Relaxed structures: P63/mmc C(0001) on P42/mnm TiO2(110)

11 cells of C(0001) on 3 of TiO2(110), with [5-4-10] along [1-10]; the film is strained by +2.8% and −2.5% in the plane and +0.1% along its normal. The learned potential PET-MAD placed the film on the substrate, for up to three pairs of terminations. DFT then relaxed up to 6 Å on each side of the interface, with the rest of the substrate held and the rest of the film rigid, and the same atoms of each slab alone.

The interface (C88O72Ti36), relaxed in r2SCAN+rVV10:
196
Lattice="0 6.4877 0 -8.8722 0 0 0 0 46.08" pbc="T T F"
O -8.862 6.484 7.021
O -5.905 6.484 7.021
O -2.947 6.484 7.021
Ti -7.375 0.003 8.083
Ti -4.418 0.003 8.083
Ti -1.461 0.003 8.083
O -7.389 2.026 8.149
O -4.431 2.026 8.149
O -1.474 2.026 8.149
O -7.388 4.46 8.154
O -4.43 4.46 8.154
O -1.473 4.46 8.154
Ti -8.869 3.245 8.476
Ti -5.911 3.245 8.476
Ti -2.954 3.245 8.476
O -5.915 0.003 9.559
O -2.957 0.003 9.559
O 0 0.003 9.559
O -5.915 3.242 10.273
O -2.957 3.242 10.273
O 0 3.242 10.273
Ti -8.861 6.487 11.411
Ti -5.903 6.487 11.411
Ti -2.946 6.487 11.411
O -7.394 1.298 11.52
O -4.436 1.298 11.52
O -1.479 1.298 11.52
O -7.394 5.187 11.52
O -4.437 5.187 11.52
O -1.48 5.187 11.52
Ti -7.394 3.243 11.632
Ti -4.437 3.243 11.632
Ti -1.479 3.243 11.632
O -5.915 3.244 12.808
O -2.957 3.244 12.808
O 0 3.244 12.808
O -5.915 0 13.512
O -2.957 0 13.512
O 0 0 13.512
Ti -7.394 0 14.782
Ti -4.436 0 14.782
Ti -1.479 0 14.782
O -7.394 1.974 14.782
O -4.436 1.974 14.782
O -1.479 1.974 14.782
Ti -5.915 3.244 14.782
Ti -2.957 3.244 14.782
Ti 0 3.244 14.782
O -7.394 4.514 14.782
O -4.436 4.514 14.782
O -1.479 4.514 14.782
O -5.915 0 16.051
O -2.957 0 16.051
O 0 0 16.051
O -5.915 3.244 16.755
O -2.957 3.244 16.755
O 0 3.244 16.755
Ti -5.915 0 18.025
Ti -2.957 0 18.025
Ti 0 0 18.025
O -7.394 1.27 18.025
O -4.436 1.27 18.025
O -1.479 1.27 18.025
Ti -7.394 3.244 18.025
Ti -4.436 3.244 18.025
Ti -1.479 3.244 18.025
O -7.394 5.218 18.025
O -4.436 5.218 18.025
O -1.479 5.218 18.025
O -5.915 3.244 19.295
O -2.957 3.244 19.295
O 0 3.244 19.295
O -5.915 0 19.999
O -2.957 0 19.999
O 0 0 19.999
Ti -7.394 0.062 21.186
Ti -4.436 0.062 21.187
Ti -1.479 0.062 21.187
O -7.394 1.949 21.273
O -4.436 1.949 21.273
O -1.479 1.949 21.273
O -7.394 4.542 21.279
O -4.436 4.542 21.279
O -1.479 4.542 21.278
Ti -5.915 3.295 21.373
Ti -2.958 3.295 21.374
Ti 0 3.295 21.373
O -5.915 0.002 22.553
O -2.958 0.003 22.553
O 0 0.003 22.552
O -5.915 3.245 23.232
O -2.959 3.243 23.233
O -0.001 3.242 23.232
Ti -5.915 6.483 24.355
Ti -2.958 6.486 24.356
Ti -0.001 6.486 24.355
O -7.394 1.214 24.678
O -4.436 1.214 24.679
O -1.479 1.215 24.679
Ti -7.394 3.24 24.697
Ti -4.437 3.239 24.7
Ti -1.48 3.242 24.699
O -7.394 5.269 24.674
O -4.437 5.268 24.676
O -1.48 5.269 24.676
O -5.916 3.24 25.764
O -2.958 3.242 25.764
O -0.001 3.241 25.763
C -1.141 0.193 28.585
C -2.493 0.583 28.577
C -7.595 0.784 28.588
C -0.075 1.175 28.597
C -5.176 1.37 28.587
C -6.527 1.763 28.601
C -2.756 1.962 28.603
C -4.109 2.352 28.597
C -0.336 2.554 28.624
C -1.689 2.943 28.615
C -6.788 3.141 28.634
C -8.137 3.532 28.634
C -4.37 3.732 28.605
C -5.721 4.122 28.622
C -1.948 4.322 28.593
C -3.301 4.709 28.589
C -8.398 4.911 28.604
C -0.878 5.3 28.591
C -5.982 5.499 28.596
C -7.332 5.892 28.592
C -3.56 6.088 28.576
C -4.912 6.478 28.576
C -1.09 0.223 31.976
C -6.193 0.422 31.97
C -7.544 0.813 31.975
C -3.775 1.013 31.974
C -5.127 1.402 31.975
C -1.353 1.603 31.971
C -2.705 1.991 31.975
C -7.805 2.193 31.974
C -0.285 2.582 31.974
C -5.388 2.782 31.975
C -6.739 3.171 31.977
C -2.964 3.372 31.969
C -4.317 3.758 31.973
C -0.545 3.962 31.975
C -1.896 4.352 31.971
C -6.999 4.55 31.975
C -8.35 4.941 31.976
C -4.579 5.139 31.97
C -5.932 5.529 31.971
C -2.16 5.733 31.974
C -3.512 6.12 31.972
C -8.611 6.321 31.974
C -1.114 0.175 35.312
C -2.465 0.563 35.311
C -7.567 0.765 35.312
C -0.045 1.153 35.311
C -5.147 1.355 35.312
C -6.497 1.742 35.311
C -2.727 1.944 35.312
C -4.078 2.332 35.311
C -0.307 2.534 35.312
C -1.658 2.922 35.311
C -6.76 3.124 35.312
C -8.111 3.512 35.311
C -4.34 3.714 35.312
C -5.691 4.101 35.311
C -1.921 4.303 35.312
C -3.271 4.691 35.311
C -8.373 4.893 35.312
C -0.852 5.281 35.311
C -5.953 5.483 35.312
C -7.304 5.871 35.311
C -3.534 6.073 35.312
C -4.884 6.461 35.311
C -1.088 0.217 38.837
C -6.19 0.419 38.837
C -7.54 0.807 38.837
C -3.77 1.009 38.837
C -5.121 1.397 38.837
C -1.35 1.599 38.837
C -2.701 1.986 38.837
C -7.803 2.189 38.837
C -0.281 2.576 38.837
C -5.383 2.778 38.837
C -6.734 3.166 38.837
C -2.963 3.368 38.837
C -4.314 3.756 38.837
C -0.544 3.958 38.837
C -1.895 4.346 38.837
C -6.996 4.548 38.837
C -8.347 4.936 38.837
C -4.577 5.138 38.837
C -5.927 5.525 38.837
C -2.157 5.727 38.837
C -3.508 6.115 38.837
C -8.609 6.317 38.837

The strained slab of P63/mmc C(0001) alone (C88), relaxed in r2SCAN+rVV10:
88
Lattice="0 6.4877 0 -8.8722 0 0 0 0 24" pbc="T T F"
C -1.16 0.161 6.962
C -2.512 0.549 6.957
C -7.615 0.751 6.955
C -0.094 1.139 6.961
C -5.193 1.339 6.959
C -6.543 1.728 6.96
C -2.774 1.931 6.962
C -4.126 2.319 6.959
C -0.354 2.518 6.957
C -1.704 2.909 6.958
C -6.806 3.109 6.957
C -8.158 3.497 6.96
C -4.388 3.698 6.96
C -5.738 4.09 6.962
C -1.966 4.29 6.96
C -3.318 4.676 6.955
C -8.42 4.877 6.957
C -0.898 5.269 6.959
C -6 5.469 6.958
C -7.352 5.857 6.962
C -3.582 6.058 6.958
C -4.932 6.448 6.958
C -1.112 0.246 10.343
C -6.212 0.446 10.345
C -7.563 0.833 10.344
C -3.791 1.033 10.342
C -5.142 1.421 10.342
C -1.375 1.626 10.347
C -2.725 2.013 10.345
C -7.825 2.212 10.343
C -0.304 2.6 10.342
C -5.407 2.799 10.345
C -6.756 3.19 10.345
C -2.991 3.392 10.343
C -4.343 3.781 10.344
C -0.568 3.979 10.343
C -1.92 4.369 10.345
C -7.022 4.571 10.343
C -8.374 4.962 10.345
C -4.6 5.163 10.343
C -5.954 5.552 10.344
C -2.178 5.751 10.344
C -3.529 6.141 10.344
C -8.632 6.342 10.342
C -1.101 0.182 13.735
C -2.451 0.57 13.735
C -7.553 0.772 13.735
C -0.032 1.16 13.735
C -5.133 1.362 13.735
C -6.484 1.749 13.735
C -2.714 1.951 13.735
C -4.064 2.339 13.735
C -0.294 2.541 13.735
C -1.645 2.929 13.735
C -6.747 3.131 13.735
C -8.097 3.519 13.735
C -4.327 3.721 13.735
C -5.677 4.109 13.735
C -1.907 4.311 13.735
C -3.258 4.698 13.735
C -8.36 4.9 13.735
C -0.838 5.288 13.735
C -5.94 5.49 13.735
C -7.291 5.878 13.735
C -3.52 6.08 13.735
C -4.871 6.468 13.735
C -1.074 0.224 17.261
C -6.176 0.426 17.261
C -7.527 0.814 17.261
C -3.757 1.016 17.261
C -5.107 1.404 17.261
C -1.337 1.606 17.261
C -2.688 1.994 17.261
C -7.789 2.196 17.261
C -0.268 2.583 17.261
C -5.37 2.785 17.261
C -6.72 3.173 17.261
C -2.95 3.375 17.261
C -4.301 3.763 17.261
C -0.53 3.965 17.261
C -1.881 4.353 17.261
C -6.983 4.555 17.261
C -8.334 4.943 17.261
C -4.563 5.145 17.261
C -5.914 5.532 17.261
C -2.143 5.735 17.261
C -3.494 6.122 17.261
C -8.596 6.324 17.261
